Relaxed crystal structures

BiTe2Br4 (P-1), relaxed in r2SCAN+rVV10:
{"group": "P-1", "cell": {"a": 7.18, "b": 7.678, "c": 9.167, "alpha": 93.22, "beta": 102.17, "gamma": 93.11}, "sites": [["Bi", "2i", 0.2156, 0.4068, 0.3855], ["Te", "2i", 0.2678, 0.8679, 0.0115], ["Te", "2i", 0.3876, 0.0456, 0.7998], ["Br", "2i", 0.0557, 0.0655, 0.3216], ["Br", "2i", 0.1338, 0.4453, 0.7053], ["Br", "2i", 0.2966, 0.4148, 0.113], ["Br", "2i", 0.4288, 0.7532, 0.4627]]}

AuTeBr7 (P-1), relaxed in r2SCAN+rVV10:
{"group": "P-1", "cell": {"a": 7.422, "b": 13.877, "c": 6.477, "alpha": 109.57, "beta": 101.29, "gamma": 103.96}, "sites": [["Au", "1a", 0, 0, 0], ["Au", "1e", 0.5, 0.5, 0], ["Te", "2i", 0.5347, 0.267, 0.3158], ["Br", "2i", 0.5036, 0.1177, -0.0532], ["Br", "2i", 1.0565, 0.1883, 0.0445], ["Br", "2i", 0.7997, 0.3932, 0.2405], ["Br", "2i", 0.292, 0.479, 0.2431], ["Br", "2i", 0.2551, 0.0637, 0.3631], ["Br", "2i", 0.7717, 0.2263, 0.5758], ["Br", "2i", 0.3101, 0.3183, 0.7099]]}

BiAuBr6 (P42/m), relaxed in r2SCAN+rVV10:
{"group": "P4_2/m", "cell": {"a": 7.101, "c": 9.798}, "sites": [["Bi", "2e", 0, 0, 0.25], ["Au", "2d", 0.5, 0, 0], ["Br", "8k", 0.3637, 0.2059, 0.1759], ["Br", "4j", 0.8918, 0.2231, 0]]}

NbTeBr3 (P2/c), relaxed in r2SCAN+rVV10:
{"group": "P2/c", "cell": {"a": 6.655, "b": 7.164, "c": 12.602, "beta": 97.61}, "sites": [["Nb", "4g", 0.9313, 0.1476, 0.3525], ["Te", "4g", 0.1878, 0.434, 0.3044], ["Br", "4g", 0.2539, 0.9531, 0.3037], ["Br", "4g", 0.8482, 0.8201, 0.4544], ["Br", "4g", 0.6387, 0.2847, 0.4385]]}

AuTeBr7 (P-1), relaxed in r2SCAN+rVV10:
{"group": "P-1", "cell": {"a": 6.657, "b": 7.217, "c": 12.478, "alpha": 100.91, "beta": 86.68, "gamma": 82.48}, "sites": [["Au", "2i", 0.0339, 0.2196, 0.929], ["Te", "2i", 0.8813, 0.1987, 0.3023], ["Br", "2i", 0.7033, 0.3625, 0.0205], ["Br", "2i", 0.891, 0.2034, 0.7504], ["Br", "2i", 0.1731, 0.2357, 0.1073], ["Br", "2i", 0.3697, 0.0656, 0.835], ["Br", "2i", 0.6602, 0.5188, 0.3263], ["Br", "2i", 0.7196, 0.1159, 0.4721], ["Br", "2i", 0.1835, 0.318, 0.3931]]}

PdTeBr8 (C2/m), relaxed in r2SCAN+rVV10:
{"group": "C2/m", "cell": {"a": 13.643, "b": 15.05, "c": 6.444, "beta": 109.53}, "sites": [["Pd", "4g", 0, 0.1259, 0], ["Te", "4i", 0.7247, 0, 0.9652], ["Br", "4i", 0.0998, 0, 0.2535], ["Br", "8j", 0.1072, 0.2366, 0.2487], ["Br", "8j", 0.8827, 0.1322, 0.2243], ["Br", "4i", 0.6415, 0, 0.2576], ["Br", "8j", 0.6188, 0.1243, 0.7345]]}

BiAuBr6 (C2/c), relaxed in r2SCAN+rVV10:
{"group": "C2/c", "cell": {"a": 16.262, "b": 7.148, "c": 8.946, "beta": 107.6}, "sites": [["Bi", "4e", 0, 0.5679, 0.25], ["Au", "4c", 0.25, 0.25, 0], ["Br", "8f", 0.0233, 0.2598, 0.0664], ["Br", "8f", 0.1368, 0.0916, 0.7943], ["Br", "8f", 0.1818, 0.4496, 0.4078]]}

BiAuBr6 (P-1), relaxed in r2SCAN+rVV10:
{"group": "P-1", "cell": {"a": 7.1, "b": 7.124, "c": 9.78, "alpha": 90.82, "beta": 88.06, "gamma": 89.9}, "sites": [["Au", "1d", 0.5, 0, 0], ["Au", "1g", 0, 0.5, 0.5], ["Bi", "2i", -0.0045, 0.0092, 0.2498], ["Br", "2i", 0.3543, 0.2304, 0.161], ["Br", "2i", 0.3737, 0.1761, 0.8088], ["Br", "2i", 0.8023, 0.3623, 0.6826], ["Br", "2i", 0.7868, 0.3654, 0.3308], ["Br", "2i", 0.8918, 0.2226, 0.9997], ["Br", "2i", 0.2235, 0.1079, 0.4941]]}

AuTeBr7 (P-1), relaxed in r2SCAN+rVV10:
{"group": "P-1", "cell": {"a": 7.466, "b": 7.849, "c": 10.383, "alpha": 89.93, "beta": 103.89, "gamma": 91}, "sites": [["Au", "2i", 0.2418, 0.0628, 0.9816], ["Te", "2i", 0.2116, 0.6971, 0.2747], ["Br", "2i", 0.3075, 0.7598, 0.9701], ["Br", "2i", 0.1287, 0.0727, 0.7406], ["Br", "2i", 0.3511, 0.0547, 0.2235], ["Br", "2i", 0.1739, 0.3651, 0.9894], ["Br", "2i", 0.5266, 0.5725, 0.3115], ["Br", "2i", 1.0614, 0.4323, 0.3414], ["Br", "2i", 0.2742, 0.8265, 0.5038]]}

TaTe2Br6 (P-1), relaxed in r2SCAN+rVV10:
{"group": "P-1", "cell": {"a": 11.738, "b": 9.762, "c": 6.275, "alpha": 91.38, "beta": 101.53, "gamma": 114.88}, "sites": [["Ta", "2i", 0.332, 0.6792, 0.1686], ["Te", "2i", 0.1842, 0.1002, 0.0866], ["Te", "2i", 0.9905, 0.1761, 0.1264], ["Br", "2i", 0.468, 0.6519, -0.07], ["Br", "2i", 0.3319, 0.9051, -0.0325], ["Br", "2i", 0.1356, 0.5065, -0.1227], ["Br", "2i", 0.1965, 0.728, 0.3923], ["Br", "2i", 0.3142, 0.4454, 0.3595], ["Br", "2i", 0.5323, 0.8394, 0.4458]]}

PdTeBr6 (C2/c), relaxed in r2SCAN+rVV10:
{"group": "C2/c", "cell": {"a": 15.314, "b": 8.02, "c": 8.651, "beta": 109.08}, "sites": [["Te", "4e", 0, 0.6696, 0.25], ["Pd", "4c", 0.25, 0.25, 0], ["Br", "8f", 0.0072, 0.2774, 0.0592], ["Br", "8f", 0.1272, 0.0789, 0.8173], ["Br", "8f", 0.1793, 0.5085, 0.3392]]}

AuTeBr7 (P-1), relaxed in r2SCAN+rVV10:
{"group": "P-1", "cell": {"a": 7.214, "b": 7.363, "c": 11.48, "alpha": 96.83, "beta": 91.21, "gamma": 105.88}, "sites": [["Au", "2i", 0.234, 0.9719, 0.9301], ["Te", "2i", 0.163, 0.2263, 0.3057], ["Br", "2i", 0.2617, 0.8176, 0.1027], ["Br", "2i", 0.1592, 0.6589, 0.8081], ["Br", "2i", 0.3047, 0.2809, 0.0523], ["Br", "2i", 0.1957, 0.1259, 0.7547], ["Br", "2i", 0.4298, 0.1099, 0.3909], ["Br", "2i", 1.0113, 0.2594, 0.4999], ["Br", "2i", 0.3622, 0.5701, 0.3294]]}

BiAuBr6 (P-1), relaxed in r2SCAN+rVV10:
{"group": "P-1", "cell": {"a": 7.079, "b": 7.311, "c": 10.837, "alpha": 73.33, "beta": 69.83, "gamma": 74.83}, "sites": [["Au", "2i", 0.0597, 0.2571, 0.9464], ["Bi", "2i", 0.8329, -0.0223, 0.3615], ["Br", "2i", 0.2217, 0.1454, 0.1276], ["Br", "2i", 0.3846, 0.2049, 0.77], ["Br", "2i", 0.7288, 0.3108, 0.114], ["Br", "2i", 0.8931, 0.3629, 0.768], ["Br", "2i", 0.8445, 0.2357, 0.5089], ["Br", "2i", 0.4001, 0.2348, 0.4087]]}
